Relaxed point defects in PtN2 (Pa-3)

Each is one defect in a periodic cell, named by the atoms that it adds and removes. Nearby atoms may have rearranged, and its site needn't be the most stable one. Unless it was free, the lattice is the bulk crystal's, which may come from another functional.

One Pt vacancy (N64Pt31, charge +2), loosely relaxed in r2SCAN:
95
Lattice="9.6409 0 0 0 9.6409 0 0 0 9.6409" pbc="T T T"
Pt 2.417 2.416 0.017
Pt 7.232 2.41 0.007
Pt 4.822 4.818 0
N 4.413 1.996 0.412
N 9.214 2.127 0.432
N 2.828 4.417 0.417
N 7.636 4.413 0.402
N 4.41 6.816 0.407
N 9.253 6.947 0.378
N 7.5 9.194 0.428
N 2.67 9.259 0.387
N 2.012 2.014 2.013
N 6.823 2.001 2.009
N 0.413 4.41 2.001
N 5.23 4.412 2.002
N 2.007 6.822 2
N 6.817 6.814 1.993
N 5.224 9.236 2.002
N 0.44 9.205 2.131
Pt 2.417 0.017 2.415
Pt 0.019 2.415 2.409
Pt 4.822 2.414 2.413
Pt 2.414 4.821 2.414
Pt 7.23 4.817 2.404
Pt 0.007 7.225 2.407
Pt 4.821 7.231 2.409
Pt 7.231 9.629 2.406
N 9.262 0.383 2.682
N 4.417 0.417 2.828
N 2.832 2.829 2.829
N 7.648 2.817 2.822
N 4.411 5.233 2.82
N 9.232 5.223 2.819
N 2.826 7.643 2.817
N 7.64 7.626 2.813
N 2 0.413 4.41
N 6.821 0.406 4.407
N 0.417 2.828 4.413
N 5.232 2.821 4.412
N 2.002 5.23 4.409
N 6.821 5.225 4.401
N 0.402 7.641 4.414
N 5.225 7.639 4.408
Pt 2.415 2.414 4.822
Pt 7.232 2.408 4.821
Pt 0.001 4.821 4.818
Pt 4.823 4.821 4.821
Pt 2.406 7.23 4.818
Pt 7.221 7.223 4.815
Pt 4.819 9.639 4.82
Pt 9.639 9.639 4.818
N 4.413 2 5.229
N 9.237 1.998 5.221
N 2.822 4.411 5.234
N 7.64 4.406 5.227
N 4.405 6.819 5.224
N 9.221 6.812 5.223
N 2.817 9.232 5.228
N 7.637 9.225 5.225
N 1.999 2.01 6.824
N 6.813 1.994 6.82
N 0.408 4.413 6.817
N 5.228 4.403 6.821
N 1.991 6.821 6.815
N 6.808 6.809 6.808
N 5.22 9.219 6.811
N 0.377 9.254 6.954
Pt 2.407 0.007 7.229
Pt 4.819 2.405 7.229
Pt 9.631 2.411 7.228
Pt 2.411 4.821 7.23
Pt 7.226 4.817 7.219
Pt 4.818 7.22 7.223
Pt 9.619 7.221 7.227
Pt 7.222 9.62 7.22
N 9.198 0.432 7.505
N 4.413 0.401 7.636
N 2.821 2.823 7.643
N 7.631 2.815 7.637
N 4.41 5.224 7.639
N 9.227 5.227 7.634
N 2.817 7.636 7.628
N 7.627 7.624 7.624
N 2.138 0.443 9.208
N 6.972 0.379 9.248
N 5.227 2.82 9.23
N 2.004 5.224 9.234
N 6.813 5.22 9.218
N 0.424 7.513 9.204
N 5.224 7.64 9.225
N 0.386 2.691 9.258
Pt -0.001 4.82 9.639
Pt 2.405 7.228 9.63
Pt 7.221 7.221 9.619
Pt 4.82 9.638 9.639

One Pt vacancy (N64Pt31, charge -2, atomic moments summing to 1.6 μB), loosely relaxed in r2SCAN:
95
Lattice="9.6409 0 0 0 9.6409 0 0 0 9.6409" pbc="T T T"
Pt 2.407 2.382 0.002
Pt 7.246 2.395 0
N 4.408 1.993 0.403
N 9.217 2.054 0.414
N 2.818 4.413 0.413
N 7.641 4.409 0.402
N 4.41 6.821 0.407
N 9.255 6.888 0.382
N 7.622 9.232 0.406
N 2.777 9.256 0.378
N 1.997 1.991 1.992
N 6.824 1.991 1.992
N 0.409 4.405 1.995
N 5.23 4.407 1.995
N 1.997 6.824 1.998
N 6.823 6.821 1.992
N 5.23 9.232 1.995
N 0.424 9.21 2.058
Pt 2.392 0 2.399
Pt 0.007 2.399 2.386
Pt 4.822 2.403 2.404
Pt 2.408 4.821 2.406
Pt 7.233 4.817 2.4
Pt 0.005 7.242 2.404
Pt 4.821 7.232 2.405
Pt 7.234 9.627 2.381
N 9.252 0.378 2.737
N 4.413 0.407 2.817
N 2.82 2.815 2.815
N 7.648 2.809 2.811
N 4.411 5.228 2.816
N 9.231 5.222 2.815
N 2.82 7.643 2.816
N 7.644 7.639 2.813
N 1.998 0.405 4.405
N 6.823 0.406 4.409
N 0.41 2.819 4.41
N 5.23 2.818 4.408
N 1.997 5.227 4.409
N 6.823 5.227 4.403
N 0.404 7.643 4.411
N 5.227 7.644 4.408
Pt 9.639 -0.001 4.818
Pt 2.408 2.403 4.82
Pt 7.233 2.404 4.818
Pt 4.82 4.82 4.82
Pt 9.64 4.82 4.818
Pt 2.405 7.233 4.819
Pt 7.23 7.233 4.817
Pt 4.819 9.64 4.82
N 4.411 1.995 5.228
N 9.235 1.996 5.226
N 2.817 4.409 5.233
N 7.642 4.409 5.227
N 4.408 6.821 5.227
N 9.228 6.82 5.226
N 2.816 9.231 5.227
N 7.641 9.232 5.231
N 1.995 1.998 6.825
N 6.82 1.995 6.821
N 0.408 4.414 6.822
N 5.228 4.407 6.822
N 1.992 6.829 6.826
N 6.82 6.824 6.823
N 5.226 9.229 6.821
N 0.387 9.259 6.9
Pt 4.817 2.403 7.232
Pt 9.633 2.395 7.232
Pt 2.407 4.821 7.235
Pt 7.232 4.817 7.229
Pt 4.817 7.232 7.234
Pt 7.247 9.637 7.237
Pt 2.405 0.009 7.254
Pt 9.632 7.237 7.251
N 4.409 0.404 7.642
N 9.215 0.427 7.579
N 2.816 2.817 7.645
N 7.642 2.814 7.64
N 4.409 5.228 7.642
N 9.23 5.232 7.641
N 2.816 7.647 7.645
N 7.642 7.647 7.646
N 2.018 0.405 9.23
N 5.229 2.817 9.23
N 1.999 5.227 9.234
N 6.822 5.223 9.223
N 0.422 7.584 9.222
N 5.231 7.644 9.233
N 6.863 0.381 9.259
N 0.384 2.75 9.254
Pt -0.001 4.819 9.639
Pt 4.821 4.819 9.64
Pt 2.393 7.241 9.637
Pt 7.231 7.255 9.634
Pt 4.82 9.639 9.639

One Pt vacancy (N64Pt31, charge -4), loosely relaxed in r2SCAN:
95
Lattice="9.6409 0 0 0 9.6409 0 0 0 9.6409" pbc="T T T"
Pt 2.401 2.376 -0.001
Pt 7.262 2.396 0.004
N 4.407 1.994 0.4
N 9.234 1.994 0.405
N 2.813 4.418 0.41
N 7.645 4.405 0.403
N 4.417 6.826 0.408
N 9.263 6.87 0.379
N 7.642 9.228 0.406
N 2.769 9.258 0.376
N 1.987 1.987 1.986
N 6.827 1.993 1.986
N 0.403 4.405 1.993
N 5.227 4.41 1.994
N 1.988 6.826 1.995
N 6.828 6.828 1.995
N 0.408 9.229 1.992
N 5.23 9.234 1.994
Pt -0.001 2.395 2.376
Pt 4.823 2.402 2.398
Pt 2.399 4.823 2.402
Pt 7.234 4.818 2.399
Pt 4.822 7.235 2.405
Pt 0.008 7.26 2.399
Pt 2.375 9.639 2.398
Pt 7.238 9.632 2.378
N 4.418 0.408 2.813
N 9.255 0.377 2.77
N 2.812 2.809 2.809
N 7.648 2.809 2.809
N 4.409 5.229 2.813
N 9.229 5.221 2.812
N 2.814 7.645 2.811
N 7.647 7.65 2.813
N 1.995 0.401 4.404
N 6.827 0.407 4.412
N 0.408 2.813 4.416
N 5.23 2.817 4.406
N 1.995 5.224 4.409
N 6.825 5.227 4.405
N 0.403 7.643 4.407
N 5.227 7.646 4.411
Pt 4.819 0 4.819
Pt 2.404 2.399 4.821
Pt 7.236 2.402 4.82
Pt 4.819 4.821 4.818
Pt 9.64 4.819 4.819
Pt 2.402 7.231 4.817
Pt 7.234 7.235 4.815
Pt -0.001 9.64 4.819
N 4.412 1.995 5.224
N 9.236 1.994 5.229
N 2.814 4.408 5.23
N 7.644 4.411 5.226
N 4.409 6.823 5.229
N 9.231 6.824 5.22
N 2.813 9.228 5.227
N 7.645 9.233 5.234
N 1.994 1.99 6.825
N 6.826 1.995 6.827
N 0.409 4.415 6.825
N 5.229 4.409 6.823
N 1.992 6.83 6.828
N 6.828 6.83 6.828
N 5.221 9.228 6.824
N 0.383 9.258 6.868
Pt 4.817 2.402 7.232
Pt 9.632 2.375 7.236
Pt 2.404 4.821 7.235
Pt 7.239 4.816 7.232
Pt 4.816 7.233 7.236
Pt 7.263 9.64 7.238
Pt 2.398 0.008 7.261
Pt 9.639 7.241 7.26
N 4.408 0.402 7.642
N 9.231 0.407 7.645
N 2.813 2.812 7.644
N 7.653 2.813 7.643
N 4.411 5.227 7.643
N 9.236 5.231 7.644
N 2.813 7.646 7.651
N 7.652 7.652 7.651
N 1.997 0.409 9.231
N 5.223 2.814 9.228
N 1.995 5.231 9.233
N 6.826 5.218 9.226
N 0.405 7.643 9.232
N 5.232 7.646 9.236
N 6.87 0.379 9.261
N 0.377 2.767 9.257
Pt 4.82 0 9.639
Pt 0 4.819 9.639
Pt 4.819 4.82 9.639
Pt 2.377 7.239 9.632
Pt 7.238 7.259 9.638

One Pt vacancy (N64Pt31, charge +1, atomic moments summing to 0.8 μB), loosely relaxed in r2SCAN:
95
Lattice="9.6409 0 0 0 9.6409 0 0 0 9.6409" pbc="T T T"
Pt 2.419 2.404 0.014
Pt 7.231 2.4 0
Pt 4.822 4.819 -0.001
N 4.413 1.996 0.409
N 9.21 2.12 0.426
N 2.826 4.416 0.417
N 7.638 4.412 0.4
N 4.409 6.816 0.409
N 9.25 6.951 0.379
N 7.552 9.212 0.412
N 2.756 9.259 0.384
N 2.013 2.006 2.007
N 6.823 1.997 2.001
N 0.415 4.407 1.999
N 5.231 4.41 1.999
N 2.008 6.822 2.001
N 6.82 6.815 1.991
N 5.227 9.234 2
N 0.441 9.203 2.122
Pt 2.414 0.01 2.408
Pt 0.019 2.408 2.404
Pt 4.823 2.409 2.41
Pt 2.414 4.821 2.413
Pt 7.231 4.818 2.402
Pt 0.007 7.225 2.405
Pt 4.823 7.23 2.41
Pt 7.228 9.626 2.393
N 9.256 0.38 2.667
N 4.415 0.413 2.825
N 2.831 2.826 2.826
N 7.648 2.814 2.817
N 4.412 5.231 2.819
N 9.232 5.222 2.818
N 2.827 7.642 2.82
N 7.641 7.629 2.813
N 2 0.41 4.409
N 6.821 0.405 4.407
N 0.416 2.826 4.41
N 5.232 2.821 4.41
N 2.001 5.228 4.41
N 6.821 5.226 4.401
N 0.403 7.642 4.415
N 5.226 7.641 4.41
Pt 4.818 -0.001 4.821
Pt 2.413 2.409 4.821
Pt 7.231 2.406 4.819
Pt -0.001 4.821 4.818
Pt 4.822 4.822 4.822
Pt 2.406 7.23 4.818
Pt 7.223 7.227 4.816
Pt 9.638 9.64 4.818
N 4.412 1.999 5.227
N 9.236 1.998 5.221
N 2.821 4.41 5.235
N 7.64 4.407 5.226
N 4.406 6.82 5.227
N 9.223 6.814 5.225
N 2.816 9.232 5.228
N 7.637 9.227 5.227
N 1.997 2.009 6.824
N 6.812 1.995 6.817
N 0.409 4.414 6.817
N 5.228 4.404 6.82
N 1.991 6.824 6.82
N 6.809 6.812 6.811
N 5.223 9.223 6.813
N 0.382 9.258 6.969
Pt 2.41 0.011 7.242
Pt 4.817 2.405 7.229
Pt 9.63 2.411 7.23
Pt 2.41 4.821 7.233
Pt 7.226 4.818 7.222
Pt 4.817 7.225 7.227
Pt 9.619 7.229 7.232
Pt 7.224 9.627 7.228
N 9.197 0.434 7.514
N 4.411 0.403 7.638
N 2.819 2.823 7.645
N 7.63 2.816 7.635
N 4.409 5.225 7.64
N 9.226 5.229 7.636
N 2.816 7.641 7.636
N 7.626 7.632 7.631
N 2.087 0.425 9.224
N 5.229 2.821 9.229
N 2.003 5.224 9.236
N 6.815 5.22 9.219
N 0.429 7.518 9.21
N 5.226 7.641 9.228
N 6.884 0.377 9.252
N 0.389 2.687 9.257
Pt -0.001 4.819 9.638
Pt 2.407 7.236 9.636
Pt 7.219 7.233 9.622
Pt 4.82 9.639 9.64

One Pt vacancy (N64Pt31, charge -1, atomic moments summing to 2.4 μB), loosely relaxed in r2SCAN:
95
Lattice="9.6409 0 0 0 9.6409 0 0 0 9.6409" pbc="T T T"
Pt 2.408 2.397 0.009
Pt 7.248 2.401 0.005
N 4.41 1.997 0.405
N 9.224 2.051 0.419
N 2.82 4.417 0.413
N 7.64 4.407 0.401
N 4.412 6.822 0.406
N 9.255 6.897 0.381
N 7.581 9.207 0.415
N 2.734 9.258 0.384
N 2.003 2.001 2.001
N 6.826 1.997 1.997
N 0.407 4.407 1.998
N 5.229 4.411 1.996
N 1.999 6.825 1.999
N 6.824 6.82 1.993
N 5.229 9.235 1.998
N 0.43 9.214 2.054
Pt 2.398 0.008 2.405
Pt 0.012 2.403 2.391
Pt 4.822 2.408 2.405
Pt 2.407 4.821 2.408
Pt 7.231 4.816 2.402
Pt 0.008 7.241 2.402
Pt 4.821 7.233 2.405
Pt 7.237 9.631 2.389
N 9.26 0.38 2.733
N 4.417 0.413 2.819
N 2.824 2.821 2.822
N 7.65 2.812 2.815
N 4.41 5.231 2.816
N 9.229 5.223 2.816
N 2.82 7.646 2.816
N 7.644 7.639 2.813
N 1.999 0.405 4.408
N 6.824 0.406 4.408
N 0.412 2.82 4.412
N 5.232 2.819 4.408
N 1.997 5.227 4.409
N 6.821 5.226 4.404
N 0.402 7.642 4.409
N 5.227 7.642 4.408
Pt 4.82 0 4.819
Pt 9.64 -0.001 4.819
Pt 2.408 2.405 4.822
Pt 7.234 2.405 4.819
Pt 4.818 4.82 4.818
Pt 9.64 4.819 4.819
Pt 2.402 7.228 4.819
Pt 7.228 7.228 4.816
N 4.412 1.997 5.226
N 9.236 1.997 5.226
N 2.817 4.409 5.232
N 7.641 4.408 5.227
N 4.407 6.821 5.226
N 9.226 6.819 5.223
N 2.816 9.228 5.23
N 7.641 9.229 5.229
N 1.997 2.001 6.826
N 6.821 1.995 6.823
N 0.407 4.414 6.822
N 5.227 4.406 6.82
N 1.991 6.827 6.824
N 6.818 6.819 6.818
N 5.221 9.224 6.818
N 0.379 9.257 6.904
Pt 2.401 0.009 7.246
Pt 4.818 2.402 7.229
Pt 9.633 2.395 7.233
Pt 2.405 4.822 7.232
Pt 7.229 4.817 7.226
Pt 4.817 7.227 7.229
Pt 9.629 7.233 7.244
Pt 7.24 9.632 7.231
N 4.409 0.401 7.639
N 9.209 0.423 7.583
N 2.817 2.82 7.646
N 7.643 2.815 7.64
N 4.409 5.226 7.64
N 9.23 5.231 7.64
N 2.814 7.643 7.643
N 7.639 7.639 7.638
N 2.058 0.43 9.221
N 5.228 2.817 9.228
N 2 5.229 9.234
N 6.819 5.219 9.223
N 0.416 7.585 9.217
N 5.23 7.643 9.229
N 6.905 0.378 9.253
N 0.384 2.739 9.255
Pt 0 4.818 9.639
Pt 4.819 4.82 9.639
Pt 2.391 7.234 9.634
Pt 7.231 7.238 9.63
Pt 4.82 9.64 9.64

One Pt vacancy (N64Pt31, charge -3, atomic moments summing to 0.8 μB), loosely relaxed in r2SCAN:
95
Lattice="9.6409 0 0 0 9.6409 0 0 0 9.6409" pbc="T T T"
Pt 2.393 2.385 0.002
Pt 7.255 2.404 0.009
N 4.405 1.995 0.403
N 9.227 2.004 0.409
N 2.814 4.411 0.409
N 7.644 4.41 0.404
N 4.419 6.824 0.406
N 9.268 6.867 0.376
N 7.604 9.219 0.423
N 2.745 9.251 0.38
N 1.985 1.993 1.991
N 6.826 1.998 1.995
N 0.404 4.407 1.994
N 5.229 4.411 1.995
N 1.992 6.825 1.993
N 6.829 6.827 1.995
N 0.406 9.225 2.011
N 5.23 9.236 1.995
Pt 2.377 0.003 2.401
Pt 4.821 2.404 2.402
Pt 9.639 2.403 2.38
Pt 2.401 4.822 2.404
Pt 7.234 4.819 2.403
Pt 4.823 7.235 2.403
Pt 0.009 7.254 2.399
Pt 7.245 9.635 2.389
N 4.415 0.41 2.814
N 9.252 0.383 2.762
N 2.813 2.813 2.811
N 7.648 2.815 2.814
N 4.41 5.23 2.814
N 9.231 5.225 2.813
N 2.816 7.644 2.809
N 7.649 7.646 2.815
N 1.995 0.403 4.404
N 6.826 0.406 4.41
N 0.41 2.816 4.416
N 5.231 2.818 4.408
N 1.996 5.227 4.408
N 6.824 5.227 4.406
N 0.402 7.642 4.407
N 5.227 7.644 4.409
Pt 4.819 -0.001 4.819
Pt 2.404 2.402 4.82
Pt 7.236 2.404 4.821
Pt 4.819 4.82 4.819
Pt 9.64 4.819 4.819
Pt 2.402 7.231 4.816
Pt 7.233 7.232 4.817
Pt 9.64 9.64 4.819
N 4.412 1.995 5.226
N 9.237 1.996 5.228
N 2.815 4.408 5.23
N 7.643 4.409 5.228
N 4.409 6.821 5.227
N 9.229 6.822 5.22
N 2.813 9.23 5.227
N 7.644 9.232 5.233
N 1.99 1.993 6.823
N 6.824 1.995 6.828
N 0.408 4.412 6.824
N 5.229 4.407 6.823
N 1.992 6.824 6.824
N 6.826 6.826 6.827
N 5.224 9.227 6.822
N 0.387 9.254 6.874
Pt 2.393 0.004 7.247
Pt 4.816 2.401 7.233
Pt 9.63 2.382 7.237
Pt 2.405 4.82 7.233
Pt 7.237 4.817 7.231
Pt 4.818 7.232 7.234
Pt 7.261 9.636 7.235
Pt 0 7.233 7.256
N 4.409 0.4 7.641
N 9.233 0.412 7.626
N 2.811 2.812 7.642
N 7.648 2.814 7.644
N 4.41 5.226 7.642
N 9.235 5.229 7.643
N 2.814 7.641 7.643
N 7.655 7.645 7.647
N 2.035 0.417 9.214
N 5.221 2.815 9.23
N 1.995 5.226 9.232
N 6.825 5.225 9.227
N 0.412 7.633 9.227
N 5.235 7.644 9.233
N 6.893 0.385 9.257
N 0.372 2.77 9.26
Pt -0.001 4.819 9.639
Pt 4.819 4.819 9.639
Pt 2.384 7.232 9.628
Pt 7.246 7.251 9.635
Pt 4.819 9.639 9.639

One N vacancy (N63Pt32, charge +1), loosely relaxed in r2SCAN:
95
Lattice="9.6409 0 0 0 9.6409 0 0 0 9.6409" pbc="T T T"
Pt 0.008 0.008 0.01
Pt 4.827 0.001 0.002
Pt 2.425 2.43 0.012
Pt 7.231 7.232 0
N 4.416 1.999 0.407
N 9.249 2.01 0.419
N 2.825 4.419 0.401
N 7.644 4.417 0.404
N 4.415 6.822 0.403
N 9.233 6.826 0.411
N 2.828 9.238 0.419
N 7.646 9.234 0.412
N 6.856 1.997 1.996
N 0.406 4.416 1.999
N 5.223 4.404 1.997
N 6.815 6.816 2.003
N 1.995 6.854 1.996
N 0.417 9.247 2.013
N 5.234 9.232 2.003
Pt 2.428 0.012 2.428
Pt 0.016 2.423 2.429
Pt 4.797 2.405 2.403
Pt 2.401 4.798 2.402
Pt 7.233 4.822 2.403
Pt 4.823 7.232 2.405
Pt 9.637 7.236 2.413
Pt 7.233 9.638 2.414
N 2.727 2.731 2.735
N 4.416 0.402 2.829
N 9.233 0.415 2.831
N 7.63 2.808 2.81
N 4.402 5.219 2.816
N 9.232 5.234 2.819
N 2.809 7.629 2.814
N 7.64 7.638 2.826
N 1.999 0.402 4.416
N 6.821 0.402 4.415
N 0.4 2.827 4.417
N 5.217 2.816 4.404
N 1.996 5.221 4.402
N 6.818 5.226 4.407
N 0.402 7.644 4.417
N 5.228 7.64 4.411
Pt 2.402 2.401 4.8
Pt 7.231 2.402 4.825
Pt 4.817 4.816 4.817
Pt 9.637 4.822 4.823
Pt 2.404 7.233 4.825
Pt 7.227 7.228 4.824
Pt 0 9.64 4.829
Pt 4.823 9.637 4.825
N 4.403 1.995 5.223
N 9.232 1.999 5.235
N 2.815 4.404 5.219
N 7.638 4.41 5.23
N 4.409 6.817 5.228
N 9.227 6.82 5.233
N 2.82 9.231 5.237
N 7.641 9.227 5.236
N 6.815 2.002 6.818
N 0.403 4.416 6.822
N 5.226 4.41 6.819
N 2.003 6.819 6.819
N 6.82 6.822 6.823
N 0.41 9.232 6.829
N 5.233 9.228 6.824
N 1.995 1.993 6.853
Pt 4.822 2.404 7.233
Pt 9.639 2.412 7.235
Pt 2.405 4.826 7.231
Pt 7.228 4.822 7.229
Pt 4.824 7.229 7.229
Pt 9.638 7.231 7.232
Pt 2.412 9.636 7.238
Pt 7.232 9.639 7.233
N 4.415 0.403 7.646
N 9.233 0.41 7.649
N 2.811 2.815 7.63
N 7.641 2.825 7.639
N 4.41 5.229 7.639
N 9.226 5.234 7.641
N 2.824 7.637 7.64
N 7.644 7.643 7.644
N 2.01 0.419 9.247
N 6.827 0.411 9.232
N 0.416 2.83 9.234
N 5.234 2.822 9.233
N 2.001 5.235 9.229
N 6.821 5.233 9.227
N 0.41 7.649 9.234
N 5.233 7.644 9.228
Pt 7.237 2.413 9.637
Pt 0 4.827 9.64
Pt 4.823 4.823 9.639
Pt 2.412 7.235 9.638

One N vacancy (N63Pt32, charge -1), relaxed in r2SCAN:
95
Lattice="9.6409 0 0 0 9.6409 0 0 0 9.6409" pbc="T T T"
Pt 4.809 0.004 0.007
Pt 2.378 2.38 0.041
Pt 7.227 2.406 0.005
Pt 0.007 4.81 0.002
Pt 4.813 4.812 0.012
Pt 2.409 7.231 0.002
Pt 7.227 7.226 0
N 4.385 1.996 0.439
N 9.226 1.987 0.402
N 2.817 4.388 0.431
N 7.643 4.406 0.41
N 4.409 6.819 0.413
N 9.232 6.812 0.407
N 2.803 9.233 0.408
N 7.631 9.227 0.41
N 6.848 2.001 2.003
N 0.437 4.387 1.995
N 5.232 4.412 2.012
N 2.002 6.847 1.998
N 6.817 6.818 2.001
N 0.401 9.224 1.99
N 5.214 9.25 2.007
Pt 2.378 0.043 2.382
Pt 7.227 0.003 2.41
Pt 0.043 2.379 2.379
Pt 4.806 2.427 2.433
Pt 2.431 4.81 2.427
Pt 7.24 4.817 2.407
Pt 0.005 7.225 2.407
Pt 4.816 7.238 2.413
N 4.385 0.432 2.82
N 9.228 0.403 2.805
N 2.816 2.824 2.83
N 7.646 2.818 2.819
N 4.417 5.236 2.829
N 9.249 5.21 2.811
N 2.816 7.636 2.817
N 7.639 7.636 2.818
N 1.996 0.435 4.39
N 6.819 0.411 4.409
N 0.43 2.819 4.388
N 5.236 2.831 4.418
N 2.012 5.232 4.414
N 6.829 5.228 4.408
N 0.408 7.644 4.407
N 5.227 7.651 4.412
Pt 0.003 0.006 4.809
Pt 4.811 0.011 4.815
Pt 2.425 2.431 4.814
Pt 7.239 2.409 4.819
Pt 0.009 4.814 4.812
Pt 4.828 4.828 4.829
Pt 2.407 7.238 4.818
Pt 7.229 7.23 4.818
N 4.413 2.01 5.232
N 9.249 2.004 5.216
N 2.83 4.42 5.24
N 7.648 4.411 5.23
N 4.41 6.827 5.23
N 9.233 6.818 5.226
N 2.811 9.248 5.213
N 7.638 9.233 5.229
N 1.999 1.997 6.846
N 6.817 2.001 6.821
N 0.413 4.408 6.818
N 5.23 4.409 6.829
N 2.002 6.82 6.82
N 6.82 6.821 6.822
N 0.407 9.231 6.813
N 5.224 9.232 6.822
Pt 2.405 0.005 7.23
Pt 7.225 0 7.229
Pt 0.002 2.408 7.23
Pt 4.817 2.406 7.239
Pt 2.412 4.819 7.238
Pt 7.232 4.819 7.231
Pt 0 7.228 7.227
Pt 4.818 7.23 7.232
N 4.405 0.408 7.644
N 9.227 0.407 7.633
N 2.82 2.82 7.635
N 7.639 2.819 7.64
N 4.411 5.228 7.649
N 9.234 5.226 7.637
N 2.82 7.64 7.638
N 7.64 7.641 7.641
N 1.987 0.404 9.226
N 6.812 0.406 9.232
N 0.404 2.807 9.229
N 2.006 5.215 9.246
N 6.819 5.224 9.232
N 0.407 7.635 9.228
N 5.226 7.642 9.235
N 5.21 2.813 9.25
Pt 9.631 9.63 9.631

One N vacancy (N63Pt32, charge -3, atomic moments summing to 1.8 μB), loosely relaxed in r2SCAN:
95
Lattice="9.6409 0 0 0 9.6409 0 0 0 9.6409" pbc="T T T"
Pt 4.808 0.006 0.012
Pt 7.231 2.408 0.013
Pt 0.01 4.809 0.006
Pt 4.811 4.809 0.01
Pt 2.412 7.234 0.011
Pt 7.232 7.229 0.005
Pt 2.383 2.382 0.061
N 4.382 1.994 0.439
N 9.235 1.992 0.414
N 2.816 4.384 0.43
N 7.644 4.405 0.415
N 4.408 6.817 0.416
N 9.237 6.816 0.408
N 2.802 9.239 0.418
N 7.634 9.23 0.415
N 6.81 2.008 2.014
N 0.439 4.382 1.993
N 5.227 4.409 2.008
N 2.013 6.811 2.01
N 6.828 6.831 2
N 0.41 9.233 1.994
N 5.21 9.248 2.011
Pt 7.23 0.009 2.415
Pt 2.379 0.067 2.382
Pt 0.061 2.383 2.382
Pt 4.8 2.421 2.427
Pt 2.425 4.799 2.419
Pt 7.227 4.814 2.407
Pt 0.011 7.231 2.406
Pt 4.815 7.224 2.414
N 4.38 0.434 2.82
N 9.232 0.415 2.806
N 2.827 2.828 2.831
N 7.591 2.829 2.832
N 4.413 5.229 2.825
N 9.247 5.207 2.808
N 2.83 7.583 2.83
N 7.644 7.641 2.817
N 1.993 0.435 4.382
N 6.815 0.414 4.408
N 0.431 2.816 4.381
N 5.228 2.826 4.414
N 2.008 5.227 4.408
N 6.826 5.23 4.406
N 0.413 7.642 4.402
N 5.224 7.644 4.411
Pt 0.004 0.008 4.808
Pt 4.809 0.008 4.811
Pt 2.419 2.423 4.803
Pt 7.223 2.411 4.819
Pt 0.009 4.809 4.809
Pt 4.825 4.824 4.826
Pt 2.407 7.226 4.817
Pt 7.228 7.232 4.817
N 4.409 2.006 5.227
N 9.244 2.006 5.213
N 2.825 4.415 5.23
N 7.643 4.41 5.225
N 4.409 6.822 5.231
N 9.234 6.819 5.221
N 2.808 9.246 5.21
N 7.636 9.237 5.229
N 2.008 2.01 6.81
N 6.829 1.998 6.836
N 0.415 4.408 6.816
N 5.232 4.409 6.826
N 1.998 6.831 6.831
N 6.82 6.821 6.823
N 0.407 9.237 6.817
N 5.222 9.233 6.826
Pt 2.404 0.012 7.233
Pt 7.229 0.001 7.233
Pt 0.008 2.412 7.231
Pt 4.816 2.408 7.227
Pt 2.414 4.818 7.223
Pt 7.235 4.816 7.23
Pt 0.002 7.232 7.228
Pt 4.817 7.23 7.234
N 4.403 0.414 7.645
N 9.229 0.413 7.637
N 2.832 2.832 7.581
N 7.644 2.815 7.646
N 4.41 5.226 7.645
N 9.237 5.227 7.637
N 2.817 7.647 7.644
N 7.64 7.638 7.64
N 1.99 0.415 9.232
N 6.816 0.407 9.238
N 0.416 2.807 9.236
N 5.208 2.809 9.248
N 2.01 5.213 9.241
N 6.823 5.222 9.234
N 0.411 7.639 9.23
N 5.226 7.64 9.24
Pt 9.636 9.636 9.637

One N vacancy (N63Pt32, charge -2, atomic moments summing to 0.9 μB), loosely relaxed in r2SCAN:
95
Lattice="9.6409 0 0 0 9.6409 0 0 0 9.6409" pbc="T T T"
Pt 4.817 -0.001 0.004
Pt 2.395 2.358 0.048
Pt 7.232 2.406 0.013
Pt 0.011 4.805 0.01
Pt 4.812 4.808 0.012
Pt 2.411 7.225 0.003
Pt 7.232 7.226 0.003
N 4.389 1.986 0.435
N 9.237 1.989 0.419
N 2.819 4.378 0.436
N 7.644 4.403 0.417
N 4.41 6.815 0.412
N 9.236 6.811 0.409
N 2.812 9.224 0.401
N 7.637 9.229 0.413
N 6.811 2.007 2.011
N 0.438 4.391 2.001
N 5.226 4.411 2.011
N 2.004 6.835 2.001
N 6.825 6.826 2.001
N 0.411 9.232 1.99
N 5.218 9.248 2.004
Pt 7.232 0.008 2.412
Pt 2.393 0.051 2.359
Pt 0.062 2.393 2.396
Pt 4.792 2.423 2.426
Pt 2.427 4.81 2.428
Pt 7.227 4.815 2.409
Pt 0.007 7.231 2.406
Pt 4.817 7.234 2.409
N 4.385 0.431 2.812
N 9.238 0.415 2.806
N 2.81 2.841 2.844
N 7.591 2.827 2.829
N 4.413 5.236 2.828
N 9.244 5.214 2.814
N 2.817 7.619 2.821
N 7.644 7.642 2.818
N 1.997 0.44 4.375
N 6.817 0.415 4.406
N 0.428 2.824 4.392
N 5.227 2.829 4.414
N 2.007 5.234 4.415
N 6.824 5.231 4.408
N 0.409 7.647 4.403
N 5.225 7.648 4.408
Pt 0.005 0.01 4.806
Pt 4.81 0.01 4.808
Pt 2.42 2.432 4.814
Pt 7.225 2.412 4.819
Pt 0.006 4.814 4.815
Pt 4.823 4.827 4.827
Pt 2.405 7.236 4.817
Pt 7.229 7.233 4.818
N 4.408 2.008 5.229
N 9.242 2.007 5.217
N 2.824 4.422 5.238
N 7.642 4.411 5.228
N 4.408 6.826 5.228
N 9.232 6.823 5.224
N 7.639 9.237 5.227
N 2.809 9.252 5.203
N 2 2.001 6.832
N 6.824 2 6.83
N 0.411 4.407 6.821
N 5.229 4.408 6.828
N 1.999 6.824 6.824
N 6.821 6.82 6.822
N 0.407 9.235 6.814
N 5.224 9.232 6.818
Pt 2.406 0.005 7.225
Pt 7.228 0.001 7.23
Pt 0.003 2.409 7.233
Pt 4.816 2.406 7.233
Pt 2.411 4.816 7.232
Pt 7.233 4.816 7.232
Pt 0.001 7.23 7.229
Pt 4.818 7.228 7.229
N 4.406 0.409 7.641
N 9.229 0.41 7.636
N 2.82 2.825 7.613
N 7.642 2.817 7.646
N 4.41 5.225 7.648
N 9.234 5.226 7.642
N 2.819 7.642 7.64
N 7.64 7.639 7.641
N 1.995 0.397 9.222
N 6.82 0.407 9.235
N 0.417 2.8 9.238
N 5.211 2.809 9.248
N 2.009 5.205 9.248
N 6.823 5.221 9.235
N 0.41 7.633 9.229
N 5.229 7.636 9.233
Pt 9.637 9.633 9.635
